Relaxed structures: Pnma LaYO3(100) on I4/mmm Ba2SnO4(001)

2 cells of LaYO3(100) on 6 of Ba2SnO4(001), with [001] along [1-10]; the film is strained by +3.6% and −0.1% in the plane and −1.2% along its normal. The learned potential PET-MAD placed the film on the substrate, for up to three pairs of terminations. DFT then relaxed up to 6 Å on each side of the interface, with the rest of the substrate held and the rest of the film rigid, and the same atoms of each slab alone.

The interface (36 Ba, 24 La, 144 O, 18 Sn and 24 Y atoms), relaxed in r2SCAN+rVV10:
246
Lattice="4.1438 4.1438 0 -12.4314 12.4314 0 0 0 50.4" pbc="T T F"
O -0.004 0.003 7.237
O -4.148 4.147 7.237
O -0.004 4.147 7.237
O -8.292 8.291 7.237
O -4.148 8.291 7.237
O -8.292 12.435 7.237
Ba -2.071 2.072 7.334
Ba 2.072 2.072 7.334
Ba -6.215 6.216 7.334
Ba -2.071 6.216 7.334
Ba -10.359 10.36 7.334
Ba -6.215 10.36 7.334
O -0.002 2.074 9.279
O -2.075 4.144 9.278
Sn -0.004 4.145 9.276
O 2.069 4.145 9.278
Sn 4.14 4.145 9.276
O -4.146 6.217 9.279
O -0.002 6.217 9.279
O -6.219 8.288 9.278
Sn -4.147 8.289 9.276
O -2.075 8.288 9.278
Sn -0.004 8.289 9.276
O -8.29 10.361 9.279
O -4.146 10.361 9.279
O -10.362 12.432 9.278
Sn -8.291 12.433 9.276
O -6.219 12.432 9.278
Sn -4.148 12.433 9.276
O -8.29 14.505 9.279
Ba 2.067 2.071 11.221
Ba -2.076 6.215 11.221
Ba 2.067 6.215 11.221
Ba -6.22 10.359 11.221
Ba -2.076 10.359 11.221
Ba -6.22 14.503 11.221
O -0.001 0.005 11.345
O -4.145 4.149 11.345
O -0.001 4.149 11.345
O -8.288 8.293 11.345
O -4.145 8.293 11.345
O -8.288 12.436 11.345
O -2.072 2.072 13.841
O 2.072 2.072 13.841
O -6.216 6.216 13.841
O -2.072 6.216 13.841
O -10.36 10.36 13.841
O -6.216 10.36 13.841
Ba 0 0 13.966
Ba -4.144 4.144 13.966
Ba 0 4.144 13.966
Ba -8.288 8.288 13.966
Ba -4.144 8.288 13.966
Ba -8.288 12.431 13.966
Sn -2.072 2.072 15.912
O 0 2.072 15.912
Sn 2.072 2.072 15.912
O -2.072 4.144 15.912
O 2.072 4.144 15.912
Sn -6.216 6.216 15.912
O -4.144 6.216 15.912
Sn -2.072 6.216 15.912
O 0 6.216 15.912
O -6.216 8.288 15.912
O -2.072 8.288 15.912
Sn -10.36 10.36 15.912
O -8.288 10.36 15.912
Sn -6.216 10.36 15.912
O -4.144 10.36 15.912
O -10.36 12.431 15.912
O -6.216 12.431 15.912
O -8.288 14.503 15.912
Ba 0 0 17.858
Ba -4.144 4.144 17.858
Ba 0 4.144 17.858
Ba -8.288 8.288 17.858
Ba -4.144 8.288 17.858
Ba -8.288 12.431 17.858
O -2.072 2.072 17.983
O 2.072 2.072 17.983
O -6.216 6.216 17.983
O -2.072 6.216 17.983
O -10.36 10.36 17.983
O -6.216 10.36 17.983
O -0.034 4.098 20.426
O -4.099 4.191 20.462
O -4.187 8.244 20.523
O -8.342 12.398 20.512
O -12.378 12.466 20.465
Ba -2.064 2.074 20.557
Ba -6.197 6.242 20.623
Ba -2.103 6.217 20.568
O -8.224 8.334 20.574
Ba -10.333 10.377 20.617
Ba -10.352 14.469 20.568
Ba -6.211 10.354 20.688
O 2.059 4.148 22.422
O 0.012 6.192 22.417
O -2.032 8.288 22.419
O -8.278 14.536 22.432
O -0.01 2.065 22.515
O -2.069 4.125 22.51
Sn 0.003 4.136 22.471
Sn 4.115 4.141 22.538
Sn 0.004 8.252 22.535
O -6.244 12.477 22.545
O -4.148 6.186 22.619
Sn -8.289 8.288 22.629
Sn -4.077 8.277 22.613
O -4.087 10.331 22.578
O -10.383 12.424 22.622
Sn -8.294 12.492 22.6
O -6.149 8.301 22.719
O -8.271 10.425 22.691
Ba 1.933 2.172 24.377
Ba -1.957 6.064 24.365
Ba 2.071 6.205 24.416
O 0.057 4.188 24.547
Ba -6.121 6.208 24.465
Ba -10.361 10.448 24.462
O 3.952 4.094 24.645
O -0.041 8.086 24.634
O -4.26 12.375 24.597
O -3.722 8.17 24.705
Ba -6.255 10.335 24.66
O -8.386 12.821 24.702
O 0.86 2.02 26.708
O -2.108 4.98 26.696
O -5.809 8.252 26.657
O -8.236 10.737 26.667
O 1.638 5.738 26.982
La -3.535 7.299 27.157
La -9.199 12.987 27.159
La -0.023 4.096 27.266
Y 3.707 4.525 27.281
Y 0.43 7.795 27.3
O -4.912 11.592 27.326
O -10.966 11.475 27.433
O -5.039 5.547 27.486
Y -2.876 10.881 27.618
Y -5.614 13.637 27.589
La -6.436 10.062 28.03
O -1.386 7.024 28.584
O -3.673 9.057 28.629
O -7.435 12.863 28.636
O -9.48 15.12 28.574
O -0.258 1.206 29.341
O -2.854 3.82 29.335
O -6.567 7.74 29.393
O -8.763 9.949 29.374
O 0.343 4.423 29.832
La -1.238 8.938 30.103
La -7.574 15.271 30.09
Y 1.409 2.366 30.27
Y -1.71 5.485 30.284
O -5.873 10.636 30.29
Y -4.794 8.553 30.506
Y -7.952 11.717 30.502
La 2.01 6.082 30.653
O -3.785 6.508 30.686
O -9.997 12.723 30.673
La -4.249 12.272 30.84
O 3.104 3.127 31.631
O -0.948 7.187 31.633
O -3.112 9.343 31.631
O -7.163 13.403 31.633
O 0.096 2.006 32.217
O -2.075 4.156 32.21
O -6.12 8.221 32.217
O -8.291 10.372 32.21
O 1.369 5.445 33.074
La -3.182 7.114 33.135
O -4.847 11.661 33.074
La -9.398 13.329 33.135
Y 3.465 4.43 33.423
Y 0.353 7.539 33.425
Y -2.751 10.645 33.423
Y -5.863 13.755 33.425
La -0.252 3.819 33.708
La -6.468 10.034 33.708
O -4.806 5.488 33.769
O -11.022 11.704 33.769
O 2.687 2.711 34.628
O -1.358 6.774 34.637
O -3.529 8.927 34.628
O -7.573 12.99 34.637
O -0.324 1.596 35.211
O -2.494 3.749 35.218
O -6.54 7.812 35.211
O -8.709 9.965 35.218
O 0.374 4.45 36.077
La -1.289 8.997 36.141
O -5.842 10.666 36.077
La -7.505 15.213 36.141
Y 1.389 2.357 36.422
Y -1.715 5.466 36.424
Y -4.827 8.573 36.422
Y -7.93 11.681 36.424
La 1.998 6.078 36.711
La -4.218 12.294 36.711
O -3.81 6.481 36.773
O -10.026 12.697 36.773
O 3.104 3.127 37.633
O -0.948 7.187 37.635
O -3.112 9.343 37.633
O -7.163 13.403 37.635
O 0.096 2.006 38.219
O -2.075 4.156 38.213
O -6.12 8.221 38.219
O -8.291 10.372 38.213
La -3.194 7.106 39.113
La -9.409 13.322 39.113
O 1.403 5.481 39.204
O -4.812 11.697 39.204
Y 3.491 4.44 39.449
Y -2.725 10.656 39.449
Y 0.362 7.567 39.452
Y -5.854 13.783 39.452
La -0.277 3.799 39.751
La -6.492 10.014 39.751
O -4.825 5.469 39.854
O -11.041 11.685 39.854
O 2.558 2.71 40.52
O -1.373 6.642 40.52
O -3.658 8.925 40.52
O -7.589 12.857 40.52
O -0.263 1.686 41.197
O -2.39 3.817 41.196
O -6.478 7.902 41.197
O -8.605 10.032 41.196
O 0.278 4.354 42.174
O -5.938 10.57 42.174
La -1.163 9.13 42.288
La -7.379 15.345 42.288
Y 1.581 2.407 42.373
Y -1.669 5.659 42.37
Y -4.635 8.623 42.373
Y -7.885 11.875 42.37
La 1.866 5.941 42.509
La -4.35 12.156 42.509
O -3.707 6.584 42.69
O -9.923 12.799 42.69
O 3.043 3.814 43.182
O -0.264 7.123 43.183
O -3.172 10.03 43.182
O -6.479 13.339 43.183

The strained slab of Pnma LaYO3(100) alone (24 La, 72 O and 24 Y atoms), relaxed in r2SCAN+rVV10:
120
Lattice="4.1438 4.1438 0 -12.4314 12.4314 0 0 0 30.24" pbc="T T F"
O 0.758 1.958 6.876
O -2.121 4.837 6.868
O -5.457 8.173 6.875
O -8.336 11.052 6.868
O 1.485 5.56 7.344
O -4.731 11.775 7.344
La -3.309 6.98 7.544
La -9.524 13.195 7.544
Y 3.509 4.627 7.674
Y 0.553 7.585 7.671
Y -2.706 10.843 7.673
Y -5.663 13.801 7.671
La -0.127 3.954 7.772
O -4.902 5.388 7.833
La -6.343 10.169 7.773
O -11.118 11.603 7.832
O 2.791 2.798 8.847
O -1.271 6.861 8.847
O -3.425 9.015 8.847
O -7.488 13.076 8.847
O -0.31 1.441 9.535
O -2.616 3.764 9.524
O -6.526 7.662 9.532
O -8.833 9.981 9.524
O 0.367 4.441 10.207
O -5.848 10.657 10.207
La -1.299 8.993 10.295
La -7.515 15.209 10.295
Y 1.409 2.396 10.594
Y -1.677 5.483 10.598
Y -4.806 8.613 10.594
Y -7.893 11.699 10.598
O -3.764 6.524 10.809
O -9.979 12.739 10.81
La 2 6.075 10.935
La -4.216 12.291 10.935
O 3.113 3.133 11.829
O -0.938 7.193 11.831
O -3.103 9.348 11.829
O -7.154 13.408 11.831
O 0.105 2.011 12.415
O -2.066 4.162 12.408
O -6.111 8.227 12.415
O -8.282 10.378 12.408
O 1.378 5.451 13.272
La -3.173 7.119 13.333
O -4.838 11.667 13.272
La -9.389 13.335 13.333
Y 3.474 4.435 13.621
Y 0.362 7.545 13.624
Y -2.741 10.651 13.621
Y -5.853 13.761 13.624
La -0.243 3.824 13.906
La -6.458 10.04 13.906
O -4.796 5.494 13.967
O -11.012 11.709 13.967
O 2.696 2.717 14.826
O -1.348 6.78 14.836
O -3.519 8.932 14.826
O -7.564 12.996 14.836
O -0.315 1.602 15.409
O -2.484 3.755 15.417
O -6.531 7.817 15.409
O -8.7 9.97 15.417
O 0.383 4.456 16.275
La -1.28 9.003 16.339
O -5.833 10.672 16.275
La -7.495 15.218 16.339
Y 1.398 2.363 16.62
Y -1.705 5.471 16.623
Y -4.817 8.579 16.62
Y -7.921 11.687 16.623
La 2.007 6.084 16.909
La -4.208 12.3 16.909
O -3.801 6.487 16.971
O -10.017 12.702 16.971
O 3.113 3.133 17.831
O -0.938 7.193 17.834
O -3.103 9.348 17.831
O -7.154 13.408 17.834
O 0.105 2.011 18.417
O -2.066 4.162 18.411
O -6.111 8.227 18.417
O -8.282 10.378 18.411
La -3.184 7.112 19.311
La -9.4 13.328 19.311
O 1.413 5.487 19.402
O -4.803 11.702 19.402
Y 3.5 4.446 19.647
Y -2.716 10.662 19.647
Y 0.371 7.573 19.65
Y -5.845 13.789 19.65
La -0.267 3.804 19.949
La -6.483 10.02 19.949
O -4.816 5.475 20.052
O -11.031 11.691 20.052
O 2.567 2.715 20.718
O -1.364 6.647 20.718
O -3.649 8.931 20.718
O -7.58 12.863 20.718
O -0.253 1.692 21.395
O -2.38 3.822 21.394
O -6.469 7.907 21.395
O -8.596 10.038 21.394
O 0.287 4.36 22.372
O -5.928 10.576 22.372
La -1.154 9.135 22.486
La -7.37 15.351 22.486
Y 1.59 2.413 22.571
Y -1.66 5.665 22.569
Y -4.626 8.629 22.571
Y -7.875 11.881 22.569
La 1.875 5.946 22.707
La -4.341 12.162 22.707
O -3.698 6.589 22.888
O -9.914 12.805 22.888
O 3.053 3.82 23.38
O -0.254 7.129 23.381
O -3.163 10.035 23.38
O -6.47 13.345 23.381
